Relaxed structures from a DFT study of these cases:
- a 2-atom Pt cluster on Cu(100)
- a single Pt adatom on Cu(100)
- a 3-atom Pt cluster on Cu(100)
- a 4-atom Pt cluster on Cu(100)
- a 5-atom Pt cluster on Cu(100)
- a 6-atom Pt cluster on Cu(100)

They can include metastable forms and reference structures, such as a clean host or a free molecule. Learned potentials proposed many of the starting structures, and made any amorphous part.

A slab (Cu80Pt), relaxed in r2SCAN+rVV10 with the first 32 atoms held:
81
Lattice="10.0709 0 0 0 10.0709 0 0 0 25.6" pbc="T T F"
Cu 0 0 2
Cu 2.518 0 2
Cu 5.035 0 2
Cu 7.553 0 2
Cu 0 2.518 2
Cu 2.518 2.518 2
Cu 5.035 2.518 2
Cu 7.553 2.518 2
Cu 0 5.035 2
Cu 2.518 5.035 2
Cu 5.035 5.035 2
Cu 7.553 5.035 2
Cu 0 7.553 2
Cu 2.518 7.553 2
Cu 5.035 7.553 2
Cu 7.553 7.553 2
Cu 1.259 1.259 3.78
Cu 3.777 1.259 3.78
Cu 6.294 1.259 3.78
Cu 8.812 1.259 3.78
Cu 1.259 3.777 3.78
Cu 3.777 3.777 3.78
Cu 6.294 3.777 3.78
Cu 8.812 3.777 3.78
Cu 1.259 6.294 3.78
Cu 3.777 6.294 3.78
Cu 6.294 6.294 3.78
Cu 8.812 6.294 3.78
Cu 1.259 8.812 3.78
Cu 3.777 8.812 3.78
Cu 6.294 8.812 3.78
Cu 8.812 8.812 3.78
Cu 2.521 0.003 5.564
Cu 5.035 0.001 5.564
Cu 7.553 0.001 5.563
Cu 10.068 0.003 5.564
Cu -0.001 2.518 5.563
Cu 2.518 2.518 5.563
Cu 5.037 2.52 5.573
Cu 7.552 2.52 5.572
Cu -0.001 5.036 5.564
Cu 2.518 5.036 5.564
Cu 5.037 5.034 5.573
Cu 7.552 5.034 5.573
Cu 2.521 7.551 5.564
Cu 5.035 7.553 5.564
Cu 7.553 7.553 5.563
Cu 10.068 7.551 5.564
Cu 1.259 1.253 7.345
Cu 1.259 3.777 7.345
Cu 1.259 6.301 7.345
Cu 3.77 8.812 7.345
Cu 6.294 8.812 7.345
Cu 8.818 8.812 7.345
Cu 3.784 1.266 7.361
Cu 6.294 1.267 7.36
Cu 8.805 1.266 7.36
Cu 3.784 3.777 7.36
Cu 6.294 3.777 7.375
Cu 8.805 3.777 7.36
Cu 3.784 6.288 7.361
Cu 6.294 6.287 7.36
Cu 8.805 6.288 7.361
Cu 1.259 8.812 7.354
Cu 2.52 0.002 9.083
Cu 10.069 0.002 9.083
Cu 0.019 2.515 9.078
Cu 2.499 2.515 9.078
Cu 4.984 2.467 9.14
Cu 7.605 2.466 9.14
Cu 0.019 5.039 9.078
Cu 2.499 5.039 9.078
Cu 4.984 5.087 9.14
Cu 7.605 5.087 9.14
Cu 2.52 7.551 9.083
Cu 5.032 7.572 9.078
Cu 7.557 7.572 9.078
Cu 10.069 7.551 9.083
Cu 5.032 10.052 9.078
Cu 7.557 10.052 9.078
Pt 6.294 3.776 10.726

A slab (Cu80Pt), relaxed in RPBE with the first 32 atoms held:
81
Lattice="10.3891 0 0 0 10.3891 0 0 0 26.409" pbc="T T F"
Cu 0 0 2.063
Cu 2.598 0 2.063
Cu 5.194 0 2.063
Cu 7.792 0 2.063
Cu 0 2.598 2.063
Cu 2.598 2.598 2.063
Cu 5.194 2.598 2.063
Cu 7.792 2.598 2.063
Cu 0 5.194 2.063
Cu 2.598 5.194 2.063
Cu 5.194 5.194 2.063
Cu 7.792 5.194 2.063
Cu 0 7.792 2.063
Cu 2.598 7.792 2.063
Cu 5.194 7.792 2.063
Cu 7.792 7.792 2.063
Cu 1.299 1.299 3.9
Cu 3.896 1.299 3.9
Cu 6.493 1.299 3.9
Cu 9.091 1.299 3.9
Cu 1.299 3.896 3.9
Cu 3.896 3.896 3.9
Cu 6.493 3.896 3.9
Cu 9.091 3.896 3.9
Cu 1.299 6.493 3.9
Cu 3.896 6.493 3.9
Cu 6.493 6.493 3.9
Cu 9.091 6.493 3.9
Cu 1.299 9.091 3.9
Cu 3.896 9.091 3.9
Cu 6.493 9.091 3.9
Cu 9.091 9.091 3.9
Cu 2.601 0.004 5.736
Cu 5.194 0.001 5.735
Cu 7.792 0.001 5.735
Cu 10.386 0.004 5.736
Cu -0.001 2.597 5.735
Cu 2.598 2.597 5.735
Cu 5.196 2.599 5.745
Cu 7.791 2.599 5.745
Cu -0.001 5.195 5.735
Cu 2.598 5.195 5.735
Cu 5.196 5.193 5.745
Cu 7.791 5.193 5.745
Cu 2.601 7.788 5.736
Cu 5.195 7.791 5.735
Cu 7.792 7.791 5.735
Cu 10.386 7.788 5.736
Cu 1.299 1.292 7.568
Cu 3.906 1.309 7.589
Cu 6.493 1.308 7.586
Cu 9.081 1.309 7.588
Cu 1.299 3.896 7.568
Cu 3.905 3.896 7.586
Cu 6.493 3.896 7.598
Cu 9.081 3.896 7.586
Cu 1.299 6.5 7.568
Cu 3.906 6.483 7.589
Cu 6.493 6.484 7.586
Cu 9.081 6.483 7.589
Cu 1.299 9.091 7.577
Cu 3.889 9.091 7.568
Cu 6.493 9.091 7.568
Cu 9.098 9.091 7.568
Cu 0.02 2.594 9.346
Cu 2.578 2.594 9.347
Cu 0.02 5.198 9.346
Cu 2.578 5.198 9.347
Cu 5.191 7.812 9.347
Cu 7.795 7.812 9.346
Cu 5.191 10.37 9.346
Cu 7.795 10.37 9.346
Cu 2.599 0.002 9.353
Cu 10.387 0.002 9.353
Cu 5.145 2.548 9.423
Cu 7.842 2.548 9.423
Cu 5.145 5.244 9.423
Cu 7.842 5.244 9.423
Cu 2.599 7.79 9.353
Cu 10.387 7.79 9.353
Pt 6.493 3.896 11.03

A slab (Cu80Pt), relaxed in PBEsol with the first 32 atoms held:
81
Lattice="10.08 0 0 0 10.08 0 0 0 25.623" pbc="T T F"
Cu 0 0 2.002
Cu 2.52 0 2.002
Cu 5.04 0 2.002
Cu 7.56 0 2.002
Cu 0 2.52 2.002
Cu 2.52 2.52 2.002
Cu 5.04 2.52 2.002
Cu 7.56 2.52 2.002
Cu 0 5.04 2.002
Cu 2.52 5.04 2.002
Cu 5.04 5.04 2.002
Cu 7.56 5.04 2.002
Cu 0 7.56 2.002
Cu 2.52 7.56 2.002
Cu 5.04 7.56 2.002
Cu 7.56 7.56 2.002
Cu 1.26 1.26 3.783
Cu 3.78 1.26 3.783
Cu 6.3 1.26 3.783
Cu 8.82 1.26 3.783
Cu 1.26 3.78 3.783
Cu 3.78 3.78 3.783
Cu 6.3 3.78 3.783
Cu 8.82 3.78 3.783
Cu 1.26 6.3 3.783
Cu 3.78 6.3 3.783
Cu 6.3 6.3 3.783
Cu 8.82 6.3 3.783
Cu 1.26 8.82 3.783
Cu 3.78 8.82 3.783
Cu 6.3 8.82 3.783
Cu 8.82 8.82 3.783
Cu 2.523 0.003 5.567
Cu 5.04 0.001 5.566
Cu 7.56 0.001 5.566
Cu 10.077 0.003 5.567
Cu -0.001 2.52 5.566
Cu 2.521 2.52 5.566
Cu 5.042 2.522 5.575
Cu 7.558 2.522 5.575
Cu -0.001 5.04 5.566
Cu 2.521 5.04 5.566
Cu 5.042 5.038 5.575
Cu 7.558 5.038 5.575
Cu 2.523 7.557 5.567
Cu 5.04 7.559 5.566
Cu 7.56 7.559 5.566
Cu 10.077 7.557 5.567
Cu 1.26 1.254 7.347
Cu 1.26 3.78 7.347
Cu 1.26 6.306 7.347
Cu 3.774 8.82 7.347
Cu 6.3 8.82 7.347
Cu 8.826 8.82 7.347
Cu 3.787 1.267 7.363
Cu 6.3 1.268 7.362
Cu 8.813 1.267 7.362
Cu 3.788 3.78 7.362
Cu 6.3 3.78 7.378
Cu 8.812 3.78 7.362
Cu 3.787 6.293 7.363
Cu 6.3 6.292 7.362
Cu 8.813 6.293 7.363
Cu 1.26 8.82 7.355
Cu 2.522 0.002 9.082
Cu 10.078 0.002 9.082
Cu 0.019 2.517 9.077
Cu 2.501 2.517 9.077
Cu 4.989 2.469 9.14
Cu 7.611 2.469 9.14
Cu 0.019 5.043 9.077
Cu 2.501 5.043 9.077
Cu 4.989 5.091 9.14
Cu 7.611 5.091 9.14
Cu 2.522 7.558 9.082
Cu 5.037 7.579 9.077
Cu 7.563 7.579 9.077
Cu 10.078 7.558 9.082
Cu 5.037 10.061 9.077
Cu 7.563 10.061 9.077
Pt 6.3 3.78 10.721

A slab (Cu80Pt2), relaxed in r2SCAN+rVV10 with the first 32 atoms held:
82
Lattice="10.0709 0 0 0 10.0709 0 0 0 25.6" pbc="T T F"
Cu 0 0 2
Cu 2.518 0 2
Cu 5.035 0 2
Cu 7.553 0 2
Cu 0 2.518 2
Cu 2.518 2.518 2
Cu 5.035 2.518 2
Cu 7.553 2.518 2
Cu 0 5.035 2
Cu 2.518 5.035 2
Cu 5.035 5.035 2
Cu 7.553 5.035 2
Cu 0 7.553 2
Cu 2.518 7.553 2
Cu 5.035 7.553 2
Cu 7.553 7.553 2
Cu 1.259 1.259 3.78
Cu 3.777 1.259 3.78
Cu 6.294 1.259 3.78
Cu 8.812 1.259 3.78
Cu 1.259 3.777 3.78
Cu 3.777 3.777 3.78
Cu 6.294 3.777 3.78
Cu 8.812 3.777 3.78
Cu 1.259 6.294 3.78
Cu 3.777 6.294 3.78
Cu 6.294 6.294 3.78
Cu 8.812 6.294 3.78
Cu 1.259 8.812 3.78
Cu 3.777 8.812 3.78
Cu 6.294 8.812 3.78
Cu 8.812 8.812 3.78
Cu 2.522 -0.001 5.561
Cu 5.038 0 5.57
Cu 7.551 0 5.57
Cu 10.067 -0.001 5.561
Cu 0 2.518 5.557
Cu 2.518 2.518 5.557
Cu 5.039 2.518 5.575
Cu 7.55 2.518 5.575
Cu 2.522 5.037 5.561
Cu 5.038 5.035 5.571
Cu 7.551 5.035 5.57
Cu 10.067 5.037 5.561
Cu 2.521 7.553 5.563
Cu 5.039 7.553 5.567
Cu 7.55 7.553 5.566
Cu 10.068 7.553 5.563
Cu 1.259 1.251 7.33
Cu 1.259 3.785 7.33
Cu 1.259 6.3 7.346
Cu 1.259 8.806 7.346
Cu 3.785 1.26 7.355
Cu 6.294 1.262 7.372
Cu 8.804 1.26 7.355
Cu 3.785 3.776 7.355
Cu 6.294 3.774 7.373
Cu 8.804 3.776 7.355
Cu 3.779 6.293 7.352
Cu 6.294 6.286 7.364
Cu 8.81 6.293 7.351
Cu 3.779 8.814 7.351
Cu 6.294 8.821 7.363
Cu 8.81 8.814 7.351
Cu 0.017 0.001 9.075
Cu 2.501 0.001 9.076
Cu 0.041 2.518 9.063
Cu 2.477 2.518 9.063
Cu 4.921 2.518 9.141
Cu 7.668 2.518 9.141
Cu 0.017 5.034 9.076
Cu 2.501 5.034 9.076
Cu 4.981 5.09 9.136
Cu 7.608 5.09 9.136
Cu 2.52 7.553 9.081
Cu 5.033 7.553 9.09
Cu 7.556 7.553 9.09
Cu 10.069 7.553 9.081
Cu 4.981 10.016 9.136
Cu 7.608 10.016 9.136
Pt 6.294 1.212 10.767
Pt 6.294 3.823 10.767

A slab (Cu80Pt2, net moment 1.1 μB), relaxed in r2SCAN+rVV10 with the first 32 atoms held:
82
Lattice="10.0709 0 0 0 10.0709 0 0 0 25.6" pbc="T T F"
Cu 0 0 2
Cu 2.518 0 2
Cu 5.035 0 2
Cu 7.553 0 2
Cu 0 2.518 2
Cu 2.518 2.518 2
Cu 5.035 2.518 2
Cu 7.553 2.518 2
Cu 0 5.035 2
Cu 2.518 5.035 2
Cu 5.035 5.035 2
Cu 7.553 5.035 2
Cu 0 7.553 2
Cu 2.518 7.553 2
Cu 5.035 7.553 2
Cu 7.553 7.553 2
Cu 1.259 1.259 3.78
Cu 3.777 1.259 3.78
Cu 6.294 1.259 3.78
Cu 8.812 1.259 3.78
Cu 1.259 3.777 3.78
Cu 3.777 3.777 3.78
Cu 6.294 3.777 3.78
Cu 8.812 3.777 3.78
Cu 1.259 6.294 3.78
Cu 3.777 6.294 3.78
Cu 6.294 6.294 3.78
Cu 8.812 6.294 3.78
Cu 1.259 8.812 3.78
Cu 3.777 8.812 3.78
Cu 6.294 8.812 3.78
Cu 8.812 8.812 3.78
Cu 2.523 0.002 5.565
Cu 5.041 0.006 5.574
Cu 7.548 0.006 5.574
Cu 10.066 0.002 5.564
Cu 2.523 2.516 5.565
Cu 5.041 2.512 5.574
Cu 7.548 2.512 5.574
Cu 10.066 2.516 5.564
Cu 0.001 5.036 5.561
Cu 2.517 5.037 5.561
Cu 5.037 5.031 5.565
Cu 7.551 5.031 5.565
Cu 0.001 7.552 5.561
Cu 2.517 7.552 5.561
Cu 5.037 7.558 5.565
Cu 7.551 7.558 5.565
Cu 1.259 1.259 7.346
Cu 1.259 3.78 7.344
Cu 3.773 6.294 7.344
Cu 6.294 6.294 7.346
Cu 8.815 6.294 7.344
Cu 1.259 8.809 7.344
Cu 3.787 1.259 7.367
Cu 6.294 1.259 7.417
Cu 8.802 1.259 7.366
Cu 3.776 3.777 7.352
Cu 6.294 3.766 7.367
Cu 8.813 3.777 7.352
Cu 1.259 6.294 7.355
Cu 3.776 8.812 7.351
Cu 6.294 8.822 7.367
Cu 8.813 8.812 7.352
Cu 0.023 2.522 9.08
Cu 2.495 2.522 9.08
Cu 4.967 2.586 9.139
Cu 7.622 2.586 9.139
Cu 2.52 5.033 9.08
Cu 10.069 5.033 9.08
Cu 5.031 5.058 9.08
Cu 7.557 5.058 9.08
Cu 5.032 7.531 9.08
Cu 7.557 7.531 9.08
Cu 2.52 7.555 9.08
Cu 10.069 7.555 9.08
Cu 4.967 10.003 9.139
Cu 7.622 10.002 9.139
Cu 0.023 10.067 9.08
Cu 2.495 10.067 9.08
Pt 6.295 1.259 10.678
Pt 6.326 1.264 13.024

A slab (Cu80Pt2), relaxed in RPBE with the first 32 atoms held:
82
Lattice="10.3891 0 0 0 10.3891 0 0 0 26.409" pbc="T T F"
Cu 0 0 2.063
Cu 2.598 0 2.063
Cu 5.194 0 2.063
Cu 7.792 0 2.063
Cu 0 2.598 2.063
Cu 2.598 2.598 2.063
Cu 5.194 2.598 2.063
Cu 7.792 2.598 2.063
Cu 0 5.194 2.063
Cu 2.598 5.194 2.063
Cu 5.194 5.194 2.063
Cu 7.792 5.194 2.063
Cu 0 7.792 2.063
Cu 2.598 7.792 2.063
Cu 5.194 7.792 2.063
Cu 7.792 7.792 2.063
Cu 1.299 1.299 3.9
Cu 3.896 1.299 3.9
Cu 6.493 1.299 3.9
Cu 9.091 1.299 3.9
Cu 1.299 3.896 3.9
Cu 3.896 3.896 3.9
Cu 6.493 3.896 3.9
Cu 9.091 3.896 3.9
Cu 1.299 6.493 3.9
Cu 3.896 6.493 3.9
Cu 6.493 6.493 3.9
Cu 9.091 6.493 3.9
Cu 1.299 9.091 3.9
Cu 3.896 9.091 3.9
Cu 6.493 9.091 3.9
Cu 9.091 9.091 3.9
Cu 2.603 -0.001 5.732
Cu 5.197 0 5.742
Cu 7.789 0 5.742
Cu 10.384 -0.001 5.732
Cu -0.001 2.598 5.728
Cu 2.598 2.598 5.728
Cu 5.197 2.598 5.747
Cu 7.789 2.598 5.747
Cu 2.603 5.196 5.732
Cu 5.197 5.195 5.743
Cu 7.789 5.195 5.742
Cu 10.384 5.196 5.732
Cu 2.602 7.792 5.735
Cu 5.198 7.792 5.739
Cu 7.788 7.792 5.739
Cu 10.385 7.792 5.735
Cu 1.299 1.29 7.55
Cu 1.299 3.905 7.55
Cu 3.909 1.3 7.581
Cu 6.493 1.302 7.595
Cu 9.078 1.3 7.581
Cu 3.909 3.894 7.582
Cu 6.493 3.892 7.596
Cu 9.078 3.894 7.581
Cu 1.299 6.5 7.567
Cu 3.901 6.488 7.579
Cu 6.493 6.482 7.59
Cu 9.085 6.488 7.579
Cu 1.299 9.084 7.567
Cu 3.901 9.096 7.579
Cu 6.493 9.102 7.59
Cu 9.085 9.096 7.579
Cu 0.018 0.001 9.341
Cu 2.58 0.001 9.341
Cu 0.043 2.597 9.326
Cu 2.555 2.597 9.326
Cu 0.018 5.194 9.341
Cu 2.58 5.194 9.341
Cu 2.6 7.792 9.348
Cu 10.387 7.792 9.348
Cu 5.077 2.597 9.424
Cu 7.91 2.597 9.424
Cu 5.144 5.245 9.422
Cu 7.843 5.245 9.422
Cu 5.191 7.792 9.355
Cu 7.796 7.792 9.355
Cu 5.144 10.339 9.422
Cu 7.842 10.339 9.421
Pt 6.493 1.267 11.076
Pt 6.493 3.927 11.076

A slab (Cu80Pt2), relaxed in PBEsol with the first 32 atoms held:
82
Lattice="10.08 0 0 0 10.08 0 0 0 25.623" pbc="T T F"
Cu 0 0 2.002
Cu 2.52 0 2.002
Cu 5.04 0 2.002
Cu 7.56 0 2.002
Cu 0 2.52 2.002
Cu 2.52 2.52 2.002
Cu 5.04 2.52 2.002
Cu 7.56 2.52 2.002
Cu 0 5.04 2.002
Cu 2.52 5.04 2.002
Cu 5.04 5.04 2.002
Cu 7.56 5.04 2.002
Cu 0 7.56 2.002
Cu 2.52 7.56 2.002
Cu 5.04 7.56 2.002
Cu 7.56 7.56 2.002
Cu 1.26 1.26 3.783
Cu 3.78 1.26 3.783
Cu 6.3 1.26 3.783
Cu 8.82 1.26 3.783
Cu 1.26 3.78 3.783
Cu 3.78 3.78 3.783
Cu 6.3 3.78 3.783
Cu 8.82 3.78 3.783
Cu 1.26 6.3 3.783
Cu 3.78 6.3 3.783
Cu 6.3 6.3 3.783
Cu 8.82 6.3 3.783
Cu 1.26 8.82 3.783
Cu 3.78 8.82 3.783
Cu 6.3 8.82 3.783
Cu 8.82 8.82 3.783
Cu 2.525 -0.001 5.563
Cu 5.043 0 5.573
Cu 7.557 0 5.572
Cu 10.075 -0.001 5.563
Cu -0.001 2.52 5.559
Cu 2.521 2.52 5.559
Cu 5.044 2.52 5.578
Cu 7.556 2.52 5.578
Cu 2.525 5.041 5.563
Cu 5.043 5.04 5.573
Cu 7.557 5.04 5.573
Cu 10.075 5.041 5.563
Cu 2.523 7.56 5.565
Cu 5.044 7.56 5.569
Cu 7.556 7.56 5.569
Cu 10.077 7.56 5.565
Cu 1.26 1.252 7.33
Cu 1.26 3.788 7.33
Cu 1.26 6.306 7.346
Cu 1.26 8.814 7.346
Cu 3.789 1.26 7.356
Cu 6.3 1.263 7.377
Cu 8.811 1.26 7.356
Cu 3.789 3.78 7.356
Cu 6.3 3.777 7.377
Cu 8.811 3.78 7.356
Cu 3.783 6.298 7.353
Cu 6.3 6.291 7.366
Cu 8.818 6.298 7.353
Cu 3.783 8.822 7.353
Cu 6.3 8.829 7.366
Cu 8.818 8.822 7.353
Cu 0.017 0.001 9.073
Cu 2.503 0.001 9.073
Cu 0.041 2.52 9.06
Cu 2.479 2.52 9.06
Cu 4.924 2.52 9.141
Cu 7.676 2.52 9.141
Cu 0.017 5.039 9.073
Cu 2.503 5.039 9.073
Cu 4.986 5.094 9.138
Cu 7.614 5.094 9.138
Cu 2.522 7.56 9.078
Cu 5.037 7.56 9.087
Cu 7.563 7.56 9.087
Cu 10.078 7.56 9.078
Cu 4.986 10.026 9.137
Cu 7.614 10.026 9.137
Pt 6.3 1.222 10.761
Pt 6.3 3.818 10.761

A slab (Cu80Pt2, net moment 0.6 μB), relaxed in RPBE with the first 32 atoms held:
82
Lattice="10.3891 0 0 0 10.3891 0 0 0 26.409" pbc="T T F"
Cu 0 0 2.063
Cu 2.598 0 2.063
Cu 5.194 0 2.063
Cu 7.792 0 2.063
Cu 0 2.598 2.063
Cu 2.598 2.598 2.063
Cu 5.194 2.598 2.063
Cu 7.792 2.598 2.063
Cu 0 5.194 2.063
Cu 2.598 5.194 2.063
Cu 5.194 5.194 2.063
Cu 7.792 5.194 2.063
Cu 0 7.792 2.063
Cu 2.598 7.792 2.063
Cu 5.194 7.792 2.063
Cu 7.792 7.792 2.063
Cu 1.299 1.299 3.9
Cu 3.896 1.299 3.9
Cu 6.493 1.299 3.9
Cu 9.091 1.299 3.9
Cu 1.299 3.896 3.9
Cu 3.896 3.896 3.9
Cu 6.493 3.896 3.9
Cu 9.091 3.896 3.9
Cu 1.299 6.493 3.9
Cu 3.896 6.493 3.9
Cu 6.493 6.493 3.9
Cu 9.091 6.493 3.9
Cu 1.299 9.091 3.9
Cu 3.896 9.091 3.9
Cu 6.493 9.091 3.9
Cu 9.091 9.091 3.9
Cu 2.603 0.002 5.737
Cu 5.2 0.005 5.745
Cu 7.787 0.005 5.745
Cu 10.384 0.002 5.737
Cu 2.603 2.596 5.737
Cu 5.2 2.592 5.746
Cu 7.787 2.592 5.745
Cu 10.384 2.596 5.737
Cu -0.001 5.194 5.734
Cu 2.598 5.194 5.734
Cu 5.196 5.189 5.737
Cu 7.79 5.189 5.737
Cu -0.001 7.793 5.734
Cu 2.598 7.793 5.734
Cu 5.196 7.797 5.737
Cu 7.79 7.797 5.737
Cu 1.299 1.299 7.57
Cu 3.91 1.299 7.592
Cu 6.493 1.299 7.635
Cu 9.077 1.299 7.591
Cu 1.299 3.901 7.565
Cu 3.903 3.889 7.585
Cu 6.493 3.882 7.592
Cu 9.083 3.889 7.585
Cu 1.299 6.493 7.577
Cu 3.891 6.493 7.565
Cu 6.493 6.493 7.57
Cu 9.095 6.493 7.565
Cu 1.299 9.086 7.565
Cu 3.904 9.098 7.585
Cu 6.494 9.104 7.592
Cu 9.083 9.098 7.584
Cu 0.021 2.603 9.345
Cu 2.576 2.603 9.345
Cu 2.599 5.193 9.348
Cu 5.189 5.215 9.345
Cu 7.798 5.216 9.345
Cu 10.387 5.193 9.348
Cu 2.599 7.794 9.348
Cu 5.189 7.771 9.345
Cu 7.798 7.771 9.345
Cu 10.387 7.794 9.348
Cu 0.021 10.384 9.345
Cu 2.576 10.383 9.345
Cu 5.145 2.647 9.429
Cu 7.842 2.647 9.429
Cu 5.145 10.34 9.429
Cu 7.842 10.339 9.429
Pt 6.494 1.299 11.028
Pt 6.496 1.303 13.425

A slab (Cu80Pt2, net moment 0.4 μB), relaxed in PBEsol with the first 32 atoms held:
82
Lattice="10.08 0 0 0 10.08 0 0 0 25.623" pbc="T T F"
Cu 0 0 2.002
Cu 2.52 0 2.002
Cu 5.04 0 2.002
Cu 7.56 0 2.002
Cu 0 2.52 2.002
Cu 2.52 2.52 2.002
Cu 5.04 2.52 2.002
Cu 7.56 2.52 2.002
Cu 0 5.04 2.002
Cu 2.52 5.04 2.002
Cu 5.04 5.04 2.002
Cu 7.56 5.04 2.002
Cu 0 7.56 2.002
Cu 2.52 7.56 2.002
Cu 5.04 7.56 2.002
Cu 7.56 7.56 2.002
Cu 1.26 1.26 3.783
Cu 3.78 1.26 3.783
Cu 6.3 1.26 3.783
Cu 8.82 1.26 3.783
Cu 1.26 3.78 3.783
Cu 3.78 3.78 3.783
Cu 6.3 3.78 3.783
Cu 8.82 3.78 3.783
Cu 1.26 6.3 3.783
Cu 3.78 6.3 3.783
Cu 6.3 6.3 3.783
Cu 8.82 6.3 3.783
Cu 1.26 8.82 3.783
Cu 3.78 8.82 3.783
Cu 6.3 8.82 3.783
Cu 8.82 8.82 3.783
Cu 2.525 0.002 5.567
Cu 5.046 0.006 5.576
Cu 7.554 0.006 5.576
Cu 10.075 0.002 5.566
Cu 2.525 2.518 5.567
Cu 5.046 2.514 5.576
Cu 7.554 2.514 5.576
Cu 10.075 2.518 5.567
Cu 0.001 5.04 5.563
Cu 2.52 5.04 5.563
Cu 5.042 5.035 5.567
Cu 7.558 5.035 5.567
Cu 0.001 7.56 5.563
Cu 2.52 7.559 5.563
Cu 5.042 7.565 5.567
Cu 7.558 7.565 5.567
Cu 1.26 1.26 7.346
Cu 1.26 3.784 7.344
Cu 3.776 6.3 7.344
Cu 6.3 6.3 7.346
Cu 8.824 6.3 7.344
Cu 1.26 8.816 7.343
Cu 3.792 1.26 7.368
Cu 6.3 1.26 7.417
Cu 8.808 1.26 7.368
Cu 3.781 3.779 7.354
Cu 6.3 3.768 7.368
Cu 8.819 3.779 7.353
Cu 1.26 6.3 7.354
Cu 3.781 8.821 7.353
Cu 6.3 8.832 7.368
Cu 8.819 8.821 7.353
Cu 0.022 2.524 9.075
Cu 2.498 2.524 9.075
Cu 4.978 2.582 9.143
Cu 7.622 2.582 9.143
Cu 2.522 5.038 9.076
Cu 10.078 5.038 9.076
Cu 5.036 5.062 9.075
Cu 7.564 5.062 9.075
Cu 5.036 7.538 9.075
Cu 7.564 7.538 9.075
Cu 2.522 7.562 9.076
Cu 10.078 7.562 9.076
Cu 4.978 10.018 9.143
Cu 7.622 10.018 9.143
Cu 0.022 10.076 9.075
Cu 2.498 10.076 9.075
Pt 6.301 1.26 10.691
Pt 6.311 1.263 13.032

A slab (Cu80Pt3), relaxed in r2SCAN+rVV10 with the first 32 atoms held:
83
Lattice="10.0709 0 0 0 10.0709 0 0 0 25.6" pbc="T T F"
Cu 0 0 2
Cu 2.518 0 2
Cu 5.035 0 2
Cu 7.553 0 2
Cu 0 2.518 2
Cu 2.518 2.518 2
Cu 5.035 2.518 2
Cu 7.553 2.518 2
Cu 0 5.035 2
Cu 2.518 5.035 2
Cu 5.035 5.035 2
Cu 7.553 5.035 2
Cu 0 7.553 2
Cu 2.518 7.553 2
Cu 5.035 7.553 2
Cu 7.553 7.553 2
Cu 1.259 1.259 3.78
Cu 3.777 1.259 3.78
Cu 6.294 1.259 3.78
Cu 8.812 1.259 3.78
Cu 1.259 3.777 3.78
Cu 3.777 3.777 3.78
Cu 6.294 3.777 3.78
Cu 8.812 3.777 3.78
Cu 1.259 6.294 3.78
Cu 3.777 6.294 3.78
Cu 6.294 6.294 3.78
Cu 8.812 6.294 3.78
Cu 1.259 8.812 3.78
Cu 3.777 8.812 3.78
Cu 6.294 8.812 3.78
Cu 8.812 8.812 3.78
Cu 2.522 0 5.556
Cu 5.04 0 5.573
Cu 7.549 0 5.573
Cu 10.066 0 5.556
Cu 2.523 2.522 5.561
Cu 5.041 2.521 5.571
Cu 7.548 2.521 5.571
Cu 10.065 2.522 5.561
Cu 2.523 5.031 5.561
Cu 5.041 5.033 5.571
Cu 7.548 5.033 5.571
Cu 10.065 5.031 5.561
Cu 2.522 7.553 5.556
Cu 5.04 7.553 5.573
Cu 7.549 7.553 5.573
Cu 10.066 7.553 5.556
Cu 1.259 1.269 7.329
Cu 3.781 1.262 7.346
Cu 8.808 1.262 7.346
Cu 1.259 3.777 7.342
Cu 1.259 6.285 7.329
Cu 3.781 6.291 7.347
Cu 8.808 6.291 7.346
Cu 1.259 8.812 7.315
Cu 6.294 1.256 7.363
Cu 3.791 3.777 7.365
Cu 6.294 3.777 7.383
Cu 8.798 3.777 7.365
Cu 6.294 6.297 7.363
Cu 3.79 8.812 7.357
Cu 6.294 8.812 7.382
Cu 8.799 8.812 7.357
Cu 4.922 0.027 9.142
Cu 7.667 0.027 9.142
Cu 0.014 2.518 9.075
Cu 2.504 2.518 9.075
Cu 4.992 2.545 9.149
Cu 7.596 2.545 9.149
Cu 0.014 5.035 9.075
Cu 2.504 5.035 9.075
Cu 4.993 5.008 9.149
Cu 7.596 5.008 9.149
Cu 4.922 7.526 9.142
Cu 7.667 7.526 9.142
Cu 0.04 7.557 9.059
Cu 2.478 7.557 9.059
Cu 0.04 10.068 9.059
Cu 2.478 10.068 9.059
Pt 6.294 1.304 10.837
Pt 6.295 6.249 10.837
Pt 6.294 8.812 10.774
